Relaxed structures: Pnma LaYO3(110) on Fd-3m ZnGa2O4(111)

1 cell of LaYO3(110) on 2 of ZnGa2O4(111), with [001] along [1-10]; the film is strained by +0.3% and −2.3% in the plane and +0.9% along its normal. The learned potential PET-MAD placed the film on the substrate, for up to three pairs of terminations. DFT then relaxed up to 6 Å on each side of the interface, with the rest of the substrate held and the rest of the film rigid, and the same atoms of each slab alone.

The interface (32 Ga, 16 La, 112 O, 16 Y and 16 Zn atoms), relaxed in r2SCAN+rVV10:
192
Lattice="-2.9424 5.0964 0 -8.8272 -5.0964 0 0 0 53.76" pbc="T T F"
Ga -5.886 3.393 7.381
Zn -5.973 -3.449 8.082
Zn -2.861 1.744 8.115
O -2.982 -0.127 8.226
O -7.247 2.604 8.243
O -4.54 2.577 8.234
O -10.18 -2.481 8.444
O -7.443 -2.467 8.4
O -8.798 -0.116 8.402
O -0.044 -0.025 8.534
O -5.845 0.022 8.55
Ga -8.789 -3.37 9.393
Ga -7.383 -0.867 9.374
Ga -10.254 -0.83 9.391
Ga -4.491 -0.826 9.578
Ga -5.906 1.618 9.578
Ga -4.317 4.302 9.606
O -2.935 -1.694 10.425
O -8.808 -1.688 10.531
O -7.503 -4.332 10.67
O -5.855 -1.556 10.707
O -7.217 0.804 10.708
O -4.504 0.796 10.685
O -1.366 0.766 10.709
O -2.961 3.531 10.71
Zn -5.932 -3.425 11.336
Zn -2.898 1.725 11.372
Ga -8.792 -5.076 11.912
Ga -5.921 -0.02 11.939
Zn -8.835 -1.703 12.46
Zn -2.934 -1.694 12.518
O -8.827 -3.553 13.188
O -10.433 -0.772 13.188
O -7.222 -0.772 13.188
O -4.548 -0.772 13.188
O -1.337 -0.772 13.188
O -5.885 1.544 13.188
O -5.885 -3.398 13.298
O -2.942 1.699 13.298
Ga -7.356 -4.247 14.335
Ga -5.885 -1.699 14.335
Ga -7.356 0.849 14.335
Ga -4.414 0.849 14.335
Ga -1.471 0.849 14.335
Ga -2.942 3.398 14.335
O -5.885 0 15.372
O 0 0 15.372
O -7.222 -2.626 15.481
O -4.548 -2.626 15.481
O -8.827 0.155 15.481
O -2.942 0.155 15.481
O -4.279 2.471 15.481
O -1.606 2.471 15.481
Zn -8.827 -1.699 16.137
Zn -2.942 -1.699 16.137
Ga -5.885 -3.398 16.737
Ga -2.942 1.699 16.737
Zn -5.885 0 17.338
Zn 0 0 17.338
O -7.222 -4.169 17.993
O -5.885 -1.854 17.993
O -7.49 0.927 17.993
O -4.279 0.927 17.993
O -1.605 0.927 17.993
O -2.942 3.243 17.993
O -8.827 -1.699 18.103
O -2.942 -1.699 18.103
Ga -7.356 -2.548 19.14
Ga -4.414 -2.548 19.14
Ga -8.827 0 19.14
Ga -2.942 0 19.14
Ga -4.414 2.548 19.14
Ga -1.471 2.548 19.14
O -5.885 -3.398 20.177
O -2.942 1.699 20.177
O -8.827 -3.243 20.286
O -10.164 -0.927 20.286
O -7.49 -0.927 20.286
O -4.279 -0.927 20.286
O -1.605 -0.927 20.286
O -5.885 1.854 20.286
Zn -11.762 0.001 20.92
Zn -5.877 -0.002 20.962
Ga -8.837 -1.696 21.522
Ga -2.972 -1.698 21.544
Zn -8.799 1.682 22.136
Zn -2.92 1.711 22.154
O -10.13 -2.456 22.763
O -7.459 -2.472 22.772
O -4.279 -2.457 22.832
O -8.812 -0.169 22.77
O -2.978 -0.159 22.817
O -4.574 2.612 22.799
O -11.71 0 22.858
O -5.804 -0.023 22.943
Ga -8.783 -3.399 23.905
Ga -7.355 -0.872 23.865
Ga -1.461 -0.813 23.872
Ga -10.296 -0.875 23.962
Ga -4.409 -0.862 24.033
Ga -5.852 1.736 23.973
O -1.364 0.836 24.846
O -7.226 0.779 24.887
O -3.022 3.491 24.919
O -8.773 -1.68 25.021
O -2.997 -1.683 25.117
O -10.393 0.775 25.062
O -5.957 -1.562 25.199
O -4.683 0.763 25.347
Zn -8.785 1.626 25.612
Zn -2.883 1.736 25.655
Ga -6.197 0.022 26.357
La -0.207 0.009 26.791
O -2.506 0.607 27.204
O -10.664 -1.89 27.254
O -7.88 0.632 27.262
Y -8.656 -1.485 27.445
Y -3.442 -1.239 27.59
O -5.741 -1.014 27.927
O -8.042 -3.418 28.289
La -2.741 2.062 29.03
O -3.958 4.103 29.024
O -6.242 2.201 29.084
La -8.653 1.742 29.218
O -3.66 -0.05 29.434
O -9.423 -0.617 29.501
Y -5.655 0.288 30.091
Y -8.515 -4.75 30.201
O -1.41 1.508 30.894
O -7.265 -3.153 31.122
La -2.641 -1.296 31.105
O -7.504 0.543 31.337
O -5.001 -1.345 31.515
O -4.644 1.654 31.592
La -8.784 -1.45 31.672
O -2.605 4.106 31.971
Y -5.644 -3.133 32.672
Y -2.703 1.964 32.672
O -2.759 -0.184 33.3
O -9.502 -2.845 33.619
La -5.457 0.271 33.674
O -9.342 0.219 33.864
O -6.725 -1.655 33.963
La -8.717 -5.005 34.159
O -6.927 2.035 34.217
O -3.779 2.639 34.533
Y -8.611 -1.447 35.164
Y -2.725 -1.448 35.162
O -4.613 -0.434 35.795
O -1.467 0.163 36.112
La -5.559 -2.984 36.167
O -10.495 -1.239 36.365
O -7.878 -3.121 36.454
O -7.718 -0.049 36.708
La -2.938 1.927 36.653
O -5.635 2.385 37.025
Y -8.634 -4.859 37.655
Y -5.693 0.238 37.656
O -5.75 -1.911 38.284
O -3.665 0.525 38.602
La -8.448 -1.455 38.657
O -3.505 3.589 38.847
O -9.715 -3.381 38.946
La -2.88 -1.635 39.143
O -9.917 0.309 39.2
O -6.769 0.913 39.516
Y -5.715 -3.175 40.145
Y -2.774 1.923 40.147
O -7.604 -2.161 40.778
La -8.574 -4.745 41.117
O -4.459 -1.552 41.079
O -4.686 2.208 41.312
O -2.045 0.224 41.409
La -5.881 0.237 41.603
O -10.68 -1.778 41.656
O -8.669 0.631 42.001
Y -8.664 -1.491 42.582
Y -2.854 -1.456 42.716
O -8.741 -3.654 43.234
O -6.631 -1.251 43.643
La -2.644 2.028 43.626
O -4.02 0.143 43.743
O -6.563 1.756 43.713
O -4.088 3.691 44.148
La -8.902 1.566 44.214
O -9.876 -0.776 44.453
Y -8.937 -4.808 45.025
Y -5.837 0.246 44.966
O -1.591 1.735 45.706
O -7.56 -3.311 46.004
O -7.67 0.239 46.067
La -8.931 -1.621 46.396

The strained slab of Pnma LaYO3(110) alone (16 La, 48 O and 16 Y atoms), relaxed in r2SCAN+rVV10:
80
Lattice="-2.9424 5.0964 0 -8.8272 -5.0964 0 0 0 33.6" pbc="T T F"
La -8.326 -4.712 6.898
O -1.773 0.29 7.129
O -10.413 -1.637 7.172
O -8.982 0.855 7.505
Y -2.662 -1.302 8.228
Y -8.458 -1.148 8.166
O -8.555 -3.396 8.792
O -6.475 -1.092 9.045
La -2.238 2.009 8.997
O -3.576 0.073 9.502
O -6.38 2.174 9.478
O -3.852 3.777 9.475
La -5.775 -3.185 9.593
O -9.583 -0.725 9.949
Y -5.591 0.354 10.485
Y -8.544 -4.827 10.635
O -1.544 1.338 11.214
O -7.292 -3.23 11.56
La -2.61 -1.278 11.595
O -7.456 0.503 11.788
O -4.919 -1.331 11.887
La -8.714 -1.437 12.088
O -4.7 1.7 12.113
O -2.614 4.105 12.435
Y -5.621 -3.129 13.06
Y -2.68 1.968 13.061
O -2.736 -0.181 13.689
O -9.479 -2.841 14.008
La -5.434 0.275 14.062
O -9.319 0.222 14.253
O -6.702 -1.651 14.351
La -8.694 -5.002 14.548
O -6.904 2.039 14.605
O -3.756 2.643 14.921
Y -8.588 -1.444 15.552
Y -2.701 -1.445 15.55
O -4.59 -0.431 16.183
O -1.444 0.167 16.501
La -5.536 -2.981 16.555
O -7.855 -3.117 16.843
O -10.471 -1.236 16.753
La -2.915 1.931 17.042
O -7.695 -0.046 17.096
O -5.611 2.388 17.413
Y -8.611 -4.856 18.044
Y -5.67 0.241 18.044
O -5.726 -1.907 18.672
La -8.425 -1.452 19.046
O -3.642 0.529 18.991
O -3.482 3.592 19.236
O -9.692 -3.378 19.335
La -2.857 -1.632 19.531
O -9.894 0.312 19.589
O -6.746 0.916 19.905
Y -5.692 -3.171 20.534
Y -2.751 1.926 20.536
O -7.58 -2.157 21.167
La -8.551 -4.742 21.505
O -4.436 -1.548 21.468
O -4.663 2.211 21.701
O -2.022 0.228 21.797
O -10.656 -1.774 22.044
La -5.858 0.24 21.992
O -8.646 0.635 22.39
Y -8.64 -1.487 22.971
Y -2.831 -1.453 23.105
O -8.718 -3.651 23.622
O -6.608 -1.248 24.032
La -2.621 2.031 24.015
O -3.997 0.147 24.132
O -6.54 1.76 24.102
O -4.065 3.694 24.536
La -8.879 1.569 24.603
O -9.853 -0.773 24.841
Y -8.914 -4.804 25.414
Y -5.814 0.249 25.355
O -1.568 1.738 26.095
O -7.537 -3.307 26.393
O -7.647 0.243 26.455
La -8.908 -1.618 26.785
